Relaxed structures: amorphous SiO2/HfO2 with an oxide layer of 75% Mg and 25% Al

Each slab has the added oxide between SiO2 below and HfO2 above. Learned potentials melted, quenched and relaxed it. DFT then relaxed only its middle, for up to 12 steps.

A slab (Al2Hf24Mg6O105Si24), relaxed in r2SCAN:
161
Lattice="10.5 0 0 0 10.5 0 0 0 28" pbc="T T F"
O 4.413 2.258 5.127
O 3.94 5.146 5.177
O 2.058 3.404 5.316
O 4.41 7.723 5.431
O 5.436 10.142 5.518
O 2.868 0.084 5.588
O 1.858 6.798 5.586
O 9.622 7.086 5.635
Si 3.628 3.621 5.661
O 0.536 1.276 5.824
O 7.02 7.79 5.793
Si 4.308 0.776 5.876
Si 3.434 6.524 5.913
O 0.703 9.109 6.005
Si 5.616 8.594 6.082
Si 0.883 2.815 6.245
O 10.113 3.799 6.156
O 7.891 5.193 6.266
Si 0.564 7.515 6.263
Si 1.424 10.497 6.324
Si 8.194 6.815 6.386
Si 8.693 3.921 6.93
O 8.135 2.381 6.978
O 3.928 3.719 7.25
O 4.317 1.161 7.467
O 3.536 6.479 7.523
O 5.439 8.671 7.699
O 1.507 2.741 7.761
O 1.609 0.13 7.946
O 0.491 7.145 7.859
O 6.822 0.281 7.995
O 8.406 7.182 7.967
Si 4.563 2.6 8.204
Si 7.302 1.797 8.262
O 6.127 2.892 8.302
O 8.848 4.271 8.491
Si 1.221 1.483 8.748
Si 6.03 9.64 8.849
Si 9.74 7.282 8.906
Si 3.33 6.939 9.094
O 10.236 1.689 9.301
O 2.693 8.329 9.499
O 4.948 6.757 9.59
O 4.055 2.984 9.651
O 7.848 1.722 9.8
O 6.849 8.543 9.76
Si 8.69 4.927 9.948
O 2.567 5.718 9.857
O 9.846 8.578 9.886
O 4.955 10.305 9.892
O 9.882 6.036 10.003
O 2.131 1.352 10.109
O 7.289 5.662 10.199
Si 9.248 2.105 10.531
Mg 4.128 4.808 10.481
Mg 1.272 8.87 10.644
Si 6.203 6.835 10.69
Si 3.189 2.306 10.884
O 9.136 3.701 10.928
Mg 8.164 9.096 11.09
Si 5.044 0.068 11.511
O 2.65 3.631 11.52
Mg 1.428 5.184 11.502
O 4.391 1.558 11.651
O 5.233 5.864 11.747
O 9.669 1.355 11.864
O 6.954 7.591 11.994
O 6.521 10.238 12.006
O 2.291 6.734 12.502
O 0.921 9.501 12.456
O 4.076 9.811 12.649
Al 10.094 0.007 12.953
O 8.681 9.481 13.004
O 0.592 4.354 13.186
Hf 4.012 6.214 13.287
O 4.002 4.295 13.65
Hf 6.89 8.729 13.652
Mg 1.611 8.224 13.823
Mg 9.731 2.975 13.888
O 3.566 1.571 14.177
O 7.882 2.363 14.209
Si 4.027 10.495 14.172
O 10.307 1.016 14.434
O 5.233 7.463 14.402
O 0.097 6.974 14.543
O 5.662 10.383 14.629
Si 3.844 3.087 14.701
Hf 1.096 5.199 14.861
O 2.801 6.662 15.039
O 2.901 9.631 14.968
O 8.049 7.922 15.082
Hf 6.896 1.457 15.445
O 5.36 2.987 15.37
O 10 4.161 15.559
Si 9.582 7.746 15.593
O 10.316 9.224 15.595
O 2.681 3.682 15.694
Si 10.125 0.306 15.894
Al 4.265 7.227 15.926
O 8.605 0.597 16.504
O 4.606 5.647 16.67
O 0.861 0.755 16.868
Hf 6.056 4.269 16.86
O 4.196 0.846 16.95
O 9.742 7.001 17.02
O 1.186 5.387 17.11
O 4.17 8.44 17.105
Hf 2.825 9.802 17.128
O 7.114 2.525 17.179
O 7.611 5.25 17.319
Hf 9.5 4.821 17.421
Hf 3.001 4.61 17.651
O 1.468 8.616 17.97
O 9.692 2.901 18.324
O 4.861 3.639 18.29
O 2.429 2.926 18.522
Hf 8.11 1.466 18.635
Hf 0.923 6.898 18.643
Hf 0.852 1.679 18.704
Hf 4.365 1.684 18.68
O 2.674 0.432 19.058
O 6.228 0.797 19.095
O 2.624 5.855 19.133
O 9.726 0.432 19.162
O 9.902 5.639 19.2
O 0.954 1.716 20.802
O 4.455 1.714 20.799
O 7.955 1.714 20.799
O 0.954 6.967 20.809
O 4.453 6.965 20.804
O 7.959 6.964 20.807
O 0.956 4.441 21.002
O 4.455 4.44 21
O 7.958 4.439 20.999
O 0.956 9.689 20.999
O 4.457 9.688 20.996
O 7.96 9.687 20.999
Hf 2.707 0.303 21.284
Hf 6.209 0.302 21.284
Hf 9.708 0.303 21.286
Hf 2.706 5.555 21.292
Hf 6.207 5.553 21.29
Hf 9.707 5.555 21.293
Hf 0.955 2.967 22.387
Hf 4.456 2.965 22.385
Hf 7.957 2.965 22.386
Hf 0.956 8.22 22.392
Hf 4.457 8.218 22.388
Hf 7.958 8.217 22.39
O 2.708 1.672 22.755
O 6.206 1.673 22.753
O 9.703 1.671 22.758
O 2.705 4.113 22.815
O 6.206 4.113 22.813
O 9.706 4.112 22.815
O 2.712 6.924 22.764
O 6.204 6.924 22.759
O 9.704 6.922 22.767
O 2.706 9.365 22.812
O 6.208 9.365 22.811
O 9.709 9.364 22.815

A slab (Al2Hf24Mg6O105Si24), relaxed in r2SCAN:
161
Lattice="10.5 0 0 0 10.5 0 0 0 28" pbc="T T F"
O 0.461 9.756 5.066
O 0.655 1.933 5.171
O 9.621 7.134 5.261
O 3.019 0.403 5.499
O 9.746 4.379 5.565
Si 1.363 0.512 5.675
O 8.379 9.39 5.749
Si 9.87 8.713 5.759
Si 10.28 2.947 6.156
Si 9.252 5.818 6.209
O 5.738 10.232 6.178
O 7.651 5.815 6.614
O 3.642 8.702 6.617
Si 4.124 10.233 6.556
O 8.962 2.128 6.694
O 4.944 6.432 6.692
Si 7.14 9.61 6.806
O 2.16 6.698 7.155
O 0.056 8.493 7.212
O 1.25 0.537 7.292
Si 3.674 7.267 7.327
Si 6.43 6.566 7.407
O 0.745 3.134 7.472
O 6.796 8.162 7.47
O 10.139 5.967 7.565
Si 0.728 7.141 7.808
O 7.773 0.113 7.92
O 4.055 0.388 8.05
Si 8.644 1.46 8.146
Si 0.999 1.764 8.328
O 6.143 5.999 8.928
O 3.961 7.389 8.923
O 10.037 1.456 9.001
O 7.559 2.241 9.136
O 1.066 7.488 9.329
O 2.188 1.815 9.423
Si 3.688 0.979 9.507
O 4.872 2.083 9.744
Si 5.125 6.786 9.896
Si 6.396 2.267 10.279
O 0.342 9.861 10.515
Si 0.631 8.338 10.625
O 6.044 7.837 10.747
O 3.419 10.451 10.656
O 4.448 5.792 10.981
O 6.472 3.661 11.083
Mg 1.063 0.933 11.342
O 10.071 7.316 11.4
O 6.604 1.224 11.518
O 1.793 8.02 11.881
O 0.777 2.844 12.084
O 8.832 3.924 12.172
Si 6.123 8.225 12.327
Mg 3.186 9.472 12.332
O 5.486 9.692 12.378
Si 7.233 4.017 12.479
Si 4.994 5.744 12.523
Si 0.643 7.019 12.605
Mg 2.205 4.082 12.712
O 6.602 5.506 12.675
Si 5.831 0.713 12.854
Si 9.918 2.995 12.937
O 1.883 0.353 12.968
O 1.13 5.597 12.981
O 7.613 8.164 13.016
O 9.348 1.416 13.068
O 4.995 7.29 13.062
O 4.038 4.724 13.29
O 4.521 1.462 13.437
O 6.963 3.256 13.861
O 10.408 7.829 13.863
O 6.956 0.489 14.021
Al 2.84 1.274 14.029
Si 8.76 8.038 14.144
Si 8.531 0.663 14.248
O 3.862 9.366 14.2
O 2.297 2.924 14.54
O 10.035 3.617 14.475
O 9.062 9.631 14.666
Mg 3.783 4.173 15.121
O 8.543 6.991 15.319
Mg 7.922 3.392 15.487
Al 0.945 3.873 15.521
Mg 0.385 9.083 15.515
O 2.44 0.429 15.631
O 8.834 1.516 15.58
O 2.174 5.194 15.647
Si 3.289 9.47 15.621
O 2.166 8.367 16.028
O 4.553 4.481 16.886
O 0.063 5.118 16.931
O 4.288 9.744 16.915
O 0.668 2.698 16.966
O 7.383 4.906 16.962
Hf 1.857 6.486 17.087
O 0.065 7.723 17.105
O 0.162 10.441 17.134
O 7.23 10.28 17.245
O 3.794 1.989 17.333
O 7.148 2.312 17.268
Hf 8.913 6.388 17.299
O 3.845 7.063 17.405
O 7.127 7.477 17.369
Hf 8.863 0.953 17.532
Hf 1.916 1.144 17.498
Hf 5.614 6.111 17.593
Hf 5.549 0.919 17.663
O 2.157 4.877 18.533
Hf 3.861 3.632 18.641
Hf 7.354 3.712 18.742
Hf 0.343 3.871 18.677
Hf 3.781 8.7 18.715
Hf 0.256 8.965 18.741
O 2.133 10.07 18.745
Hf 7.243 8.888 18.775
O 9.036 4.88 18.921
O 9.132 2.33 19.042
O 9.005 10.047 19.028
O 5.623 4.843 19.12
O 9.036 7.544 19.13
O 1.932 7.582 19.109
O 5.455 10.059 19.097
O 5.539 2.289 19.202
O 1.982 2.383 19.183
O 5.508 7.531 19.23
O 0.286 3.456 20.843
O 3.783 3.457 20.84
O 7.285 3.458 20.84
O 0.288 8.709 20.836
O 3.786 8.707 20.838
O 7.289 8.709 20.837
O 0.285 0.929 21.036
O 3.785 0.93 21.033
O 7.287 0.932 21.034
O 0.283 6.181 21.037
O 3.786 6.181 21.035
O 7.284 6.18 21.035
Hf 2.035 2.044 21.324
Hf 5.536 2.045 21.322
Hf 9.037 2.046 21.325
Hf 2.035 7.294 21.32
Hf 5.535 7.296 21.321
Hf 9.033 7.294 21.322
Hf 0.284 4.708 22.426
Hf 3.785 4.708 22.425
Hf 7.283 4.708 22.424
Hf 0.285 9.956 22.423
Hf 3.785 9.958 22.422
Hf 7.286 9.959 22.422
O 2.036 0.604 22.85
O 5.535 0.604 22.847
O 2.035 3.413 22.797
O 5.534 3.412 22.795
O 9.036 3.414 22.797
O 2.035 5.854 22.848
O 5.535 5.854 22.849
O 2.035 8.663 22.791
O 5.537 8.664 22.792
O 9.036 8.663 22.793
O 9.035 0.605 22.852
O 9.031 5.854 22.851

A slab (Al2Hf24Mg6O105Si24), relaxed in r2SCAN:
161
Lattice="10.5 0 0 0 10.5 0 0 0 28" pbc="T T F"
O 3.448 8.718 5.051
O 0.634 7.739 5.206
O 6.03 9.548 5.181
O 8.596 8.468 5.539
O 4.009 0.845 5.647
O 7.993 0.663 5.812
Si 2.166 7.961 5.777
Si 4.506 9.771 5.762
O 9.42 3.087 5.931
O 9.349 5.873 6.022
O 2.666 6.396 6.003
Si 7.485 9.611 5.954
O 3.148 3.468 6.115
Si 9.773 7.464 6.095
O 10.472 0.589 6.197
Si 9.185 1.55 6.49
Si 3.411 1.947 6.71
Si 9.834 4.478 6.736
Si 2.521 4.906 6.711
O 0.948 4.583 6.885
O 1.863 9.152 6.891
Si 1.078 0.036 7.252
O 2.069 1.305 7.368
O 4.611 9.432 7.36
O 7.209 9.273 7.516
O 10.144 7.732 7.672
O 4.399 2.02 8.007
O 8.902 1.745 8.091
O 3.348 5.159 8.068
O 9.188 4.302 8.225
Si 5.838 8.989 8.314
O 0.243 10.16 8.592
O 5.655 7.423 8.703
Si 9.11 2.978 9.132
Si 10.309 8.648 9.053
Si 4.171 1.904 9.585
Si 3.209 4.748 9.619
O 5.809 9.776 9.692
O 0.073 2.892 9.862
O 3.443 7.79 9.925
O 3.264 0.626 10.05
O 8.983 8.899 9.98
O 3.365 3.209 10.051
O 1.679 5.089 10.069
Si 4.873 7.049 10.095
O 0.881 7.944 10.054
O 7.976 3.3 10.235
O 5.597 1.77 10.35
O 4.487 5.483 10.278
Si 0.544 4.161 10.778
Si 6.006 0.299 10.912
Si 2.21 7.826 10.975
O 9.721 4.998 11.191
O 7.513 0.172 11.418
Si 8.791 9.639 11.424
Si 8.254 4.282 11.54
O 5.576 7.432 11.526
Si 3.272 0.101 11.586
O 7.188 5.498 11.723
O 2.449 9.241 11.803
O 10.088 10.414 11.946
O 4.847 10.448 12.03
O 1.192 3.554 12.125
O 2.312 6.789 12.2
O 2.532 1.178 12.513
Si 6.106 6.313 12.608
O 8.429 8.55 12.588
O 8.285 3.433 12.856
Si 1.734 2.422 13.127
O 4.969 5.435 13.339
Al 10.497 0.065 13.624
Mg 3.005 5.191 13.716
Mg 2.139 7.919 13.803
O 0.435 1.797 13.918
O 2.719 3.252 14.046
O 6.749 6.983 14.04
Mg 9.425 3.063 14.23
O 1.147 9.494 14.323
Hf 8.071 8.489 14.481
O 1.408 6.184 14.584
O 9.013 10.384 14.649
Mg 5.746 5.494 15.245
O 9.512 7.392 15.247
O 3.513 8.159 15.336
O 9.771 4.713 15.4
Si 0.086 6.115 15.434
Mg 3.828 2.672 15.479
O 8.27 2.399 15.662
O 3.984 4.678 15.668
Mg 2.419 9.857 15.67
O 3.295 0.963 16.073
Hf 8.81 0.736 16.56
O 7.747 9.165 16.555
O 6.55 3.983 16.78
Hf 8.556 4.009 17.011
O 0.352 6.485 17.031
O 5.466 6.408 17.106
Hf 4.071 8.018 17.2
O 10.018 2.434 17.337
O 10.208 9.798 17.285
O 8.254 6.102 17.361
O 5.001 9.849 17.365
Hf 9.22 7.927 17.487
O 4.494 2.65 17.557
Hf 4.008 4.733 17.592
O 2.425 9.119 17.617
Al 3.908 0.906 17.739
O 7.423 1.019 18.063
O 2.149 4.141 18.11
O 3.043 6.49 18.188
O 2.312 1.082 18.622
Hf 6.267 2.736 18.663
Hf 6.739 6.169 18.739
Hf 6.454 9.685 18.719
Hf 0.9 2.622 18.757
Hf 1.208 5.984 18.772
Hf 1.058 9.879 18.796
O 7.774 4.102 18.935
O 7.803 8.053 18.935
O 5.241 4.583 19.246
O 0.123 7.895 19.16
O 5.269 7.963 19.196
O 5.149 0.912 19.275
O 10.452 4.46 19.253
O 10.355 0.934 19.362
O 1.12 2.707 20.891
O 6.37 2.697 20.892
O 1.122 6.195 20.886
O 6.371 6.199 20.889
O 1.122 9.698 20.89
O 6.372 9.693 20.891
O 3.844 2.696 21.085
O 9.093 2.701 21.082
O 3.846 6.196 21.082
O 9.096 6.199 21.079
O 3.846 9.695 21.082
O 9.098 9.702 21.085
Hf 4.961 0.946 21.376
Hf 10.21 0.952 21.375
Hf 4.961 4.448 21.375
Hf 10.213 4.45 21.372
Hf 4.964 7.946 21.375
Hf 10.213 7.948 21.37
Hf 2.376 2.698 22.474
Hf 7.626 2.699 22.475
Hf 2.377 6.196 22.471
Hf 7.63 6.197 22.472
Hf 2.377 9.695 22.473
Hf 7.628 9.696 22.474
O 6.333 0.947 22.845
O 1.084 0.954 22.844
O 1.085 4.454 22.848
O 6.336 4.451 22.845
O 1.086 7.947 22.842
O 6.336 7.948 22.849
O 3.524 0.945 22.898
O 8.774 0.95 22.9
O 3.526 4.447 22.899
O 8.777 4.449 22.898
O 3.526 7.946 22.899
O 8.778 7.947 22.895

A slab (Al2Hf24Mg6O105Si24), relaxed in r2SCAN:
161
Lattice="10.5 0 0 0 10.5 0 0 0 28" pbc="T T F"
O 0.962 0.732 5.209
O 6.463 9.793 5.156
O 8.982 10.395 5.217
O 3.79 0.089 5.438
O 8.366 7.775 5.394
O 9.45 2.54 5.458
O 7.145 3.904 5.537
Si 7.912 9.303 5.735
Si 9.97 1.032 5.817
O 9.337 5.275 5.767
O 4.889 5.607 5.84
O 4.597 8.189 5.884
Si 5.062 9.721 5.994
Si 2.286 0.317 6.074
O 4.737 3.018 6.08
Si 8.681 3.822 6.105
Si 5.747 4.28 6.272
Si 9.066 6.73 6.449
Si 4.341 6.861 6.745
O 0.046 7.358 6.779
O 1.889 9.407 6.785
O 2.49 1.681 6.947
O 2.732 6.909 7.09
Si 3.699 2.698 7.27
Si 1.471 7.931 7.343
O 9.979 0.842 7.433
O 7.829 9.237 7.369
O 5.452 10.163 7.533
O 8.748 3.639 7.725
O 8.011 6.479 7.708
O 3.157 4.156 7.81
O 6.177 4.528 7.822
O 5.326 6.929 8.055
O 0.675 4.201 8.449
Si 6.609 5.971 8.429
Si 6.807 9.943 8.423
O 4.516 2.015 8.489
O 7.692 0.792 8.799
Si 9.314 0.71 8.883
O 1.198 8.123 8.931
Si 9.755 3.638 8.958
Si 2.142 4.205 9.074
O 9.876 2.105 9.626
O 9.895 9.916 9.638
O 2.363 2.749 9.854
O 9.363 7.286 9.912
O 6.6 9.243 9.857
Si 4.016 2.509 10.019
O 7.054 5.943 9.961
Si 0.017 8.425 10
O 9.294 4.593 10.128
O 2.432 5.409 10.08
Si 8.586 5.993 10.505
O 4.51 3.966 10.582
O 4.236 1.368 11.12
Si 3.727 5.358 11.13
O 4.548 6.685 11.164
Mg 0.402 1.887 11.427
Si 6.941 9.508 11.441
O 0.547 8.383 11.497
O 8.067 0.077 11.776
O 8.573 5.924 12.1
O 7.274 8.111 12.125
O 5.491 9.877 12.183
O 1.198 0.297 12.268
Si 5.041 0.967 12.492
O 9.341 2.518 12.479
Mg 4.417 8.012 12.508
O 3.076 5.141 12.625
O 6.325 1.882 12.673
O 1.377 3.075 12.68
Si 1.266 9.218 12.719
Al 7.996 1.473 12.851
O 2.752 8.723 12.956
Si 7.687 6.875 13.067
Mg 2.185 1.412 13.553
Si 2.15 4.233 13.564
O 6.326 6.245 13.676
O 4.088 1.024 13.787
O 0.349 8.942 14.077
Hf 10.146 3.106 14.249
O 0.836 4.93 14.293
O 8.573 7.06 14.396
O 8.51 1.282 14.561
O 3.016 3.326 14.582
O 0.735 1.536 14.806
Mg 0.019 7.071 14.797
O 8.477 4.171 14.97
Mg 10.083 10.496 15.048
Hf 7.131 5.602 15.434
O 6.121 2.741 15.503
Hf 4.292 2.174 15.675
Hf 7.865 2.261 16.304
O 5.285 8.191 16.45
O 9.94 2.965 16.54
O 5.49 5.464 16.555
O 0.215 6.756 16.744
O 4.091 0.53 16.817
O 9.648 0.326 16.945
O 8.226 6.398 16.879
O 4.07 3.421 17.199
Hf 9.797 4.948 17.338
Mg 5.681 9.882 17.316
O 7.022 0.912 17.49
Al 0.076 1.703 17.639
O 7.67 3.892 17.557
O 2.726 6.942 17.705
Hf 4.631 7.227 17.926
O 1.744 1.753 18.056
Hf 5.75 4.323 18.132
O 1.075 4.477 18.118
O 1.556 9.358 18.29
Hf 1.057 7.494 18.433
O 7.088 8.985 18.408
Hf 3.039 0.173 18.582
Hf 8.477 10.468 18.623
Hf 2.713 3.553 18.701
Hf 7.983 7.237 18.689
O 6.334 6.145 18.827
O 4.338 9.062 18.966
O 9.531 1.722 19.073
O 4.096 5.111 19.111
O 9.544 5.812 19.095
O 9.551 8.721 19.084
O 4.041 1.917 19.235
O 2.899 0.163 20.771
O 8.152 0.169 20.757
O 2.9 3.652 20.778
O 8.153 3.665 20.757
O 2.902 7.151 20.77
O 8.155 7.163 20.754
O 0.177 0.165 20.966
O 5.423 0.165 20.954
O 0.178 3.663 20.969
O 5.425 3.663 20.96
O 0.181 7.165 20.961
O 5.426 7.161 20.951
Hf 9.562 1.915 21.248
Hf 9.563 5.415 21.245
Hf 4.31 8.911 21.248
Hf 9.565 8.915 21.246
Hf 4.305 1.913 21.256
Hf 4.308 5.411 21.255
Hf 6.893 0.165 22.339
Hf 6.897 3.665 22.342
Hf 6.896 7.164 22.337
Hf 1.645 0.161 22.357
Hf 1.643 3.66 22.362
Hf 1.645 7.16 22.355
O 2.936 1.905 22.735
O 8.184 1.919 22.714
O 2.935 5.409 22.73
O 8.185 5.419 22.709
O 2.937 8.906 22.718
O 8.184 8.915 22.706
O 0.493 1.912 22.786
O 5.745 1.915 22.776
O 0.492 5.415 22.782
O 5.745 5.418 22.776
O 0.494 8.912 22.783
O 5.745 8.915 22.769

A slab (Al2Hf24Mg6O105Si24), relaxed in r2SCAN:
161
Lattice="10.5 0 0 0 10.5 0 0 0 28" pbc="T T F"
O 3.967 4.629 5.039
O 3.258 1.998 5.274
O 1.226 3.705 5.33
O 4.621 7.228 5.372
Si 2.859 3.557 5.634
O 6.643 5.344 5.702
Si 5.016 5.669 5.786
O 6.356 9.007 6.036
O 9.648 1.973 6.103
O 9.304 4.615 6.082
O 8.404 7.239 6.14
O 3.869 9.921 6.091
Si 10.417 3.417 6.313
Si 4.815 8.59 6.306
O 8.76 9.915 6.263
Si 3.644 0.997 6.521
Si 8.084 5.656 6.467
Si 7.81 8.662 6.668
Si 8.967 0.831 7.051
O 5.014 1.647 7.11
O 2.965 3.715 7.245
O 4.716 5.544 7.364
O 7.546 1.38 7.609
O 2.458 1.23 7.663
O 0.539 3.223 7.832
O 4.599 8.04 7.835
O 2.336 6.853 8.019
O 8.011 5.58 8.095
Si 2.073 2.758 8.198
O 9.85 0.458 8.346
Si 6.07 1.26 8.257
Si 3.93 6.607 8.261
O 7.625 8.585 8.302
O 5.637 10.237 8.625
O 10.43 6.488 8.819
O 0.984 8.976 8.911
Si 1.247 7.345 9.101
Si 8.987 5.854 9.414
Si 6.598 9.177 9.416
Si 0.062 10.098 9.442
O 5.953 2.205 9.559
O 2.323 2.826 9.756
O 4.065 6.14 9.783
O 9.114 4.36 10.152
O 5.85 8.131 10.358
O 8.533 6.885 10.53
O 1.858 7.328 10.585
O 7.37 10.015 10.66
O 10.365 10.394 10.93
Si 5.701 2.624 11.112
Si 3.107 6.376 11.087
Si 2.71 3.445 11.217
O 4.341 3.462 11.287
O 2.275 4.983 11.348
Mg 8.716 0.562 11.574
O 7.071 3.357 11.604
Si 8.669 3.809 11.636
Al 6.456 8.803 11.834
O 5.426 1.293 12.008
O 9.432 2.358 12.008
O 1.89 2.629 12.307
O 3.864 6.847 12.365
Mg 8.923 6.805 12.376
O 9.079 4.894 12.756
O 7.838 8.45 12.855
O 5.344 9.414 12.967
Al 0.418 2.225 13.079
Si 4.743 0.367 13.157
O 3.119 0.302 13.253
O 0.504 0.609 13.799
O 1.47 8.637 13.81
Mg 3.408 6.072 14.004
Si 1.825 10.185 14.034
O 9.155 7.077 14.419
O 0.011 3.211 14.469
Si 8.004 8.201 14.493
O 5.223 0.947 14.603
Mg 10.164 5.29 14.613
O 4.298 4.583 14.712
O 1.519 6.059 14.888
O 6.597 7.573 15.031
O 8.2 9.67 15.244
O 8.26 2.033 15.337
O 3.942 7.53 15.404
Hf 1.749 7.81 15.655
O 2.172 10.109 15.675
Si 9.665 2.751 15.781
Hf 6.791 0.838 15.886
Si 5.365 7.976 15.983
Mg 3.773 0.72 16.124
Mg 10.018 10.167 16.113
Hf 4.237 3.964 16.436
O 5.473 9.6 16.397
O 2.924 2.417 16.54
O 9.553 4.252 16.466
O 5.644 2.376 16.61
O 0.018 8.241 16.624
O 10.396 1.626 16.709
O 5.778 7.511 17.526
O 5.856 4.622 17.59
O 2.562 7.812 17.655
O 2.723 4.608 17.773
O 6.741 0.708 18.016
O 9.348 10.047 18.03
O 3.766 0.521 18.103
O 8.358 6.353 18.133
O 8.474 2.59 18.281
Hf 9.612 7.96 18.446
Hf 2.537 2.462 18.497
Hf 6.33 2.762 18.496
Hf 9.422 4.64 18.451
Hf 5.957 9.439 18.497
O 0.367 6.075 18.747
Hf 2.513 9.611 18.714
O 1.337 0.777 18.833
Hf 9.88 1.279 18.76
Hf 6.258 6.043 18.944
Hf 2.468 6.219 18.887
O 4.376 3.002 19.227
O 0.604 3.268 19.171
O 7.604 8.601 19.261
O 7.539 4.353 19.424
O 4.358 5.98 19.404
O 0.785 8.683 19.372
O 4.274 8.856 19.381
O 2.518 2.054 20.903
O 6.014 2.056 20.901
O 9.513 2.054 20.898
O 2.517 7.304 20.901
O 6.01 7.305 20.903
O 9.515 7.303 20.898
O 2.518 4.581 21.094
O 6.012 4.582 21.095
O 9.517 4.579 21.093
O 2.518 9.831 21.094
O 6.013 9.833 21.093
O 9.515 9.831 21.093
Hf 0.767 3.465 21.381
Hf 4.265 3.464 21.385
Hf 7.764 3.466 21.383
Hf 0.765 8.717 21.38
Hf 4.266 8.714 21.384
Hf 7.764 8.717 21.382
Hf 2.518 0.8 22.485
Hf 6.016 0.802 22.485
Hf 9.516 0.804 22.483
Hf 2.517 6.051 22.485
Hf 6.014 6.05 22.487
Hf 9.517 6.051 22.482
O 0.762 2.097 22.855
O 4.269 2.095 22.861
O 7.768 2.095 22.858
O 0.768 4.903 22.908
O 4.264 4.901 22.916
O 7.765 4.901 22.909
O 0.763 7.345 22.852
O 4.265 7.344 22.859
O 7.767 7.342 22.852
O 0.768 10.155 22.906
O 4.266 10.152 22.912
O 7.764 10.153 22.909

A slab (Al2Hf24Mg6O105Si24), relaxed in r2SCAN:
161
Lattice="10.5 0 0 0 10.5 0 0 0 29" pbc="T T F"
O 2.502 4.258 5.443
O 5.231 5.897 5.666
O 10.445 3.09 5.862
Si 3.899 4.96 6.093
O 7.493 2.953 6.287
O 7.966 6.501 6.322
O 4.702 3.563 6.421
Si 1.437 3.488 6.457
Si 9.06 3.06 6.802
Si 6.396 6.218 6.809
O 0.376 6.528 6.835
O 2.119 2.193 7.121
O 3.147 6.063 7.066
Si 6.14 3.351 7.17
Si 9.309 6.097 7.205
O 9.16 4.525 7.447
O 6.425 4.864 7.747
O 5.918 7.503 7.665
O 9.197 1.808 7.836
O 1.319 4.409 7.816
Si 1.668 5.991 7.756
O 5.834 2.175 8.239
O 5.696 10.062 8.404
O 3.481 0.656 8.485
Si 2.323 1.757 8.673
O 9.209 6.753 8.653
Si 6.169 8.598 8.825
Si 5.029 0.92 8.904
O 7.749 8.847 9.016
O 0.892 1.212 9.195
O 1.892 6.64 9.235
Si 9.854 1.72 9.318
O 2.96 2.89 9.639
O 9.955 3.26 9.8
Si 8.794 7.841 9.766
O 10.32 8.252 10.179
O 5.403 8.394 10.238
O 5.197 0.683 10.541
Si 0.833 6.99 10.48
O 9.278 0.85 10.574
O 10.398 5.679 10.657
Si 10.424 4.14 11.058
O 7.995 7.429 11.102
Si 2.777 2.982 11.243
O 3.267 9.508 11.194
Si 4.877 9.603 11.172
O 1.437 3.8 11.573
O 4.106 3.67 11.849
O 0.799 10.121 11.787
O 2.642 1.498 11.867
O 7.103 2.726 11.891
O 1.457 7.239 11.957
Si 9.916 0.445 12.051
Si 2.323 10.434 12.131
Mg 6.066 1.249 12.319
O 9.464 3.77 12.28
Si 7.274 6.91 12.467
O 7.823 5.436 12.637
O 5.582 9.863 12.6
O 5.714 7.03 12.677
O 8.734 10.092 12.788
Si 7.613 3.853 12.879
O 10.383 1.512 13.146
Si 4.615 3.555 13.39
Si 0.819 7.15 13.479
O 4.692 1.957 13.74
O 6.046 4.169 13.748
O 2.832 10.106 13.657
Al 9.965 3.035 13.802
O 7.8 7.927 13.765
O 10.458 5.915 13.901
O 10.468 8.509 13.866
Mg 5.762 8.445 13.956
Si 8.965 9.069 14.055
O 3.396 4.326 14.22
O 8.296 3.318 14.33
O 2.112 7.269 14.482
O 0.692 3.608 14.88
Al 2.779 8.788 14.949
Hf 3.671 0.871 15.223
Mg 3.906 6.202 15.242
O 4.382 8.158 15.222
Si 2.227 3.814 15.296
O 8.759 9.713 15.528
Mg 7.117 4.349 15.583
Mg 10.486 5.536 15.79
O 2.765 2.426 15.874
O 5.398 5.199 16.13
O 2.359 10.066 16.07
O 5.194 0.429 16.329
O 2.184 5.123 16.258
O 8.645 5.242 16.409
Hf 8.919 9.884 17.558
O 7.035 3.469 17.757
O 0.239 6.159 17.8
O 7.153 8.654 17.765
O 0.126 8.863 17.794
O 3.586 3.625 18.043
Hf 5.303 4.801 18.005
Mg 1.807 10.008 17.997
Hf 5.571 10.001 18.023
O 0.212 3.727 18.057
O 3.705 9.194 18.132
O 9.96 0.961 18.18
Hf 8.875 4.884 18.286
O 3.875 6.212 18.336
O 7.393 0.599 18.383
Hf 1.93 5.011 18.363
O 6.83 5.876 18.742
O 2.01 1.197 19.036
O 5.133 1.066 19.277
Hf 0.254 2.255 19.364
Hf 6.981 2.278 19.363
Hf 0.167 7.592 19.371
Hf 3.576 2.31 19.509
Hf 7.329 7.613 19.507
Hf 3.5 7.793 19.503
O 9.034 6.366 19.676
O 8.808 3.285 19.834
O 1.85 6.44 19.753
O 5.401 3.58 19.935
O 5.471 8.593 19.909
O 1.812 8.931 19.937
O 8.923 8.916 19.85
O 1.904 3.634 19.989
O 0.136 2.4 21.586
O 3.633 2.4 21.586
O 7.135 2.403 21.585
O 0.137 7.651 21.588
O 3.634 7.651 21.589
O 7.138 7.652 21.588
O 0.141 4.928 21.783
O 3.64 4.927 21.782
O 7.141 4.929 21.78
O 0.14 10.176 21.782
O 3.639 10.176 21.782
O 7.14 10.178 21.779
Hf 1.89 3.812 22.072
Hf 5.39 3.813 22.07
Hf 8.89 3.814 22.07
Hf 1.889 9.063 22.074
Hf 5.389 9.064 22.071
Hf 8.889 9.064 22.072
Hf 0.14 1.149 23.17
Hf 3.64 1.149 23.17
Hf 7.14 1.15 23.169
Hf 0.142 6.399 23.172
Hf 3.642 6.397 23.172
Hf 7.141 6.398 23.172
O 1.886 2.442 23.545
O 5.387 2.443 23.541
O 8.887 2.443 23.541
O 1.887 7.692 23.547
O 5.387 7.693 23.544
O 8.889 7.693 23.545
O 1.89 0.001 23.596
O 5.391 0.002 23.595
O 8.89 0.002 23.596
O 1.892 5.25 23.597
O 5.392 5.252 23.596
O 8.891 5.252 23.596
